Relaxed crystal structures

BaTl3 (Cmcm), relaxed in r2SCAN:
{"group": "Cmcm", "cell": {"a": 7.121, "b": 14.135, "c": 5.249}, "sites": [["Ba", "4c", 0, 0.191, 0.25], ["Tl", "4c", 0, 0.6255, 0.25], ["Tl", "8g", 0.2372, 0.9329, 0.25]]}

TiNb3 (Cmcm), relaxed in r2SCAN:
{"group": "Cmcm", "cell": {"a": 6.612, "b": 9.384, "c": 4.58}, "sites": [["Ti", "4c", 0, 0.1131, 0.25], ["Nb", "4c", 0, 0.6309, 0.25], ["Nb", "8g", 0.2581, 0.8743, 0.25]]}

ZrNb3 (Cmcm), relaxed in r2SCAN:
{"group": "Cmcm", "cell": {"a": 9.708, "b": 6.882, "c": 4.578}, "sites": [["Zr", "4c", 0, 0.1416, 0.25], ["Nb", "4c", 0, 0.6083, 0.25], ["Nb", "8g", 0.2449, 0.8744, 0.25]]}

Pb3Bi (Cmcm), relaxed in r2SCAN:
{"group": "Cmcm", "cell": {"a": 9.091, "b": 10.379, "c": 5.422}, "sites": [["Bi", "4c", 0, 0.1873, 0.25], ["Pb", "4c", 0, 0.6232, 0.25], ["Pb", "8g", 0.2275, 0.8997, 0.25]]}

Pb3Sb (Cmcm), relaxed in r2SCAN:
{"group": "Cmcm", "cell": {"a": 8.953, "b": 10.31, "c": 5.4}, "sites": [["Sb", "4c", 0, 0.1954, 0.25], ["Pb", "4c", 0, 0.6235, 0.25], ["Pb", "8g", 0.2251, 0.8975, 0.25]]}

Ti3Nb (Cmcm), relaxed in r2SCAN:
{"group": "Cmcm", "cell": {"a": 9.381, "b": 6.554, "c": 4.601}, "sites": [["Ti", "4c", 0, 0.1312, 0.25], ["Nb", "4c", 0, 0.6201, 0.25], ["Ti", "8g", 0.2474, 0.8763, 0.25]]}

TiNb3 (Cmcm), relaxed in r2SCAN:
{"group": "Cmcm", "cell": {"a": 9.259, "b": 9.323, "c": 3.299}, "sites": [["Ti", "4c", 0, 0.1286, 0.25], ["Nb", "4c", 0, 0.6247, 0.25], ["Nb", "8g", 0.2527, 0.8742, 0.25]]}

Mo3Tc (Cmcm), relaxed in r2SCAN:
{"group": "Cmcm", "cell": {"a": 6.25, "b": 8.855, "c": 4.425}, "sites": [["Tc", "4c", 0, 0.1221, 0.25], ["Mo", "4c", 0, 0.6271, 0.25], ["Mo", "8g", 0.2515, 0.8753, 0.25]]}

Ti3Mo (Cmcm), relaxed in r2SCAN:
{"group": "Cmcm", "cell": {"a": 9.098, "b": 6.519, "c": 4.476}, "sites": [["Ti", "4c", 0, 0.1454, 0.25], ["Mo", "4c", 0, 0.61, 0.25], ["Ti", "8g", 0.2386, 0.873, 0.25]]}
